Relaxed surfaces of BiSb3Er4 (Pm-3m)

Miller indices refer to the conventional cell with roughly a = 6.2 Å. A slab's termination, or an adsorbate's site, needn't be the most stable one. Unless it was free, the lattice is the bulk crystal's, which may come from another functional.

A (100) slab (2 Bi, 8 Er and 6 Sb atoms), relaxed in RPBE with the first 8 atoms held:
16
Lattice="6.2474 0 0 0 6.2474 0 0 0 24.6511" pbc="T T F"
Bi 0 0 6.14
Sb 3.124 3.124 6.329
Er 3.124 0 6.53
Er 0 3.124 6.53
Er 0 0 9.514
Sb 3.124 0 9.514
Sb 0 3.124 9.514
Er 3.124 3.124 9.514
Bi 0 0 12.599
Sb 3.124 3.124 12.591
Er 3.124 0 12.67
Er 0 3.124 12.67
Er 3.124 3.124 15.586
Er 0 0 15.653
Sb 3.124 0 15.873
Sb 0 3.124 15.873

A (100) slab with H added as an adsorbate (2 Bi, 8 Er, 1 H and 6 Sb atoms), relaxed in RPBE with the first 8 atoms held:
17
Lattice="6.2474 0 0 0 6.2474 0 0 0 24.6511" pbc="T T F"
Sb 3.124 0 6.284
Sb 0 3.124 6.284
Er 0 0 6.47
Er 3.124 3.124 6.531
Bi 0 0 9.514
Er 3.124 0 9.514
Er 0 3.124 9.514
Sb 3.124 3.124 9.514
Sb 3.102 0.023 12.594
Sb 0.023 3.102 12.594
Er 3.144 3.144 12.634
Er 6.225 6.225 12.675
Er 2.892 0.239 15.588
Er 0.239 2.892 15.588
Sb 3.367 3.367 15.8
Bi 5.976 5.976 16.006
H 1.508 1.508 16.624

A (100) slab with H added as an adsorbate (2 Bi, 8 Er, 1 H and 6 Sb atoms), relaxed in RPBE with the first 8 atoms held:
17
Lattice="6.2474 0 0 0 6.2474 0 0 0 24.6511" pbc="T T F"
Bi 0 0 6.14
Sb 3.124 3.124 6.329
Er 3.124 0 6.53
Er 0 3.124 6.53
Er 0 0 9.514
Sb 3.124 0 9.514
Sb 0 3.124 9.514
Er 3.124 3.124 9.514
Er 0.004 3.117 12.599
Sb 3.12 3.122 12.601
Bi 6.246 6.244 12.614
Er 3.121 0.001 12.651
Er 0.128 0.206 15.637
Er 2.93 3.002 15.57
Sb 6.004 3.386 15.819
Sb 3.212 6.167 15.886
H 1.073 2.072 16.512

A (100) slab with H added as an adsorbate (2 Bi, 8 Er, 1 H and 6 Sb atoms), relaxed in RPBE with the first 8 atoms held:
17
Lattice="6.2474 0 0 0 6.2474 0 0 0 24.6511" pbc="T T F"
Bi 0 0 6.14
Sb 3.124 3.124 6.329
Er 3.124 0 6.53
Er 0 3.124 6.53
Er 0 0 9.514
Sb 3.124 0 9.514
Sb 0 3.124 9.514
Er 3.124 3.124 9.514
Er 0 3.124 12.511
Bi 0 0 12.634
Sb 3.124 3.124 12.617
Er 3.124 0 12.671
Er 0 0 15.649
Er 3.124 3.124 15.583
Sb 3.124 0 15.923
Sb 0 3.124 16.167
H 0 3.124 17.903

A (100) slab (2 Bi, 8 Er and 6 Sb atoms), relaxed in RPBE with the first 8 atoms held:
16
Lattice="6.2474 0 0 0 6.2474 0 0 0 24.6511" pbc="T T F"
Sb 3.124 0 6.284
Sb 0 3.124 6.284
Er 0 0 6.47
Er 3.124 3.124 6.531
Bi 0 0 9.514
Er 3.124 0 9.514
Er 0 3.124 9.514
Sb 3.124 3.124 9.514
Sb 6.247 3.124 12.582
Sb 3.124 6.247 12.582
Er 0 0 12.703
Er 3.123 3.123 12.662
Er 3.124 0.001 15.58
Er 0.001 3.124 15.58
Sb 3.124 3.124 15.822
Bi 0 0 16.034

A (100) slab with CO added as an adsorbate (2 Bi, 1 C, 8 Er, 1 O and 6 Sb atoms), relaxed in RPBE with the first 8 atoms held:
18
Lattice="6.2474 0 0 0 6.2474 0 0 0 24.6511" pbc="T T F"
Bi 0 0 6.14
Sb 3.124 3.124 6.329
Er 3.124 0 6.53
Er 0 3.124 6.53
Er 0 0 9.514
Sb 3.124 0 9.514
Sb 0 3.124 9.514
Er 3.124 3.124 9.514
Sb 3.124 3.122 12.594
Bi 0 6.242 12.59
Er 0 3.117 12.679
Er 3.124 6.246 12.68
Er 3.124 3.121 15.587
Er 0 6.242 15.699
Sb 0 3.124 15.882
Sb 3.124 6.246 15.886
C 0 0.24 18.202
O 0 0.36 19.342

A (100) slab with CO added as an adsorbate (2 Bi, 1 C, 8 Er, 1 O and 6 Sb atoms), relaxed in RPBE with the first 8 atoms held:
18
Lattice="6.2474 0 0 0 6.2474 0 0 0 24.6511" pbc="T T F"
Sb 3.124 0 6.284
Sb 0 3.124 6.284
Er 0 0 6.47
Er 3.124 3.124 6.531
Bi 0 0 9.514
Er 3.124 0 9.514
Er 0 3.124 9.514
Sb 3.124 3.124 9.514
Sb 3.123 0.001 12.587
Sb 6.246 3.124 12.571
Er 6.247 0.001 12.709
Er 3.122 3.124 12.672
Er 3.122 0.001 15.58
Er 6.246 3.125 15.629
Sb 3.123 3.125 15.838
Bi 6.246 0.002 16.038
C 0.044 3.129 18.14
O 0.066 3.131 19.286
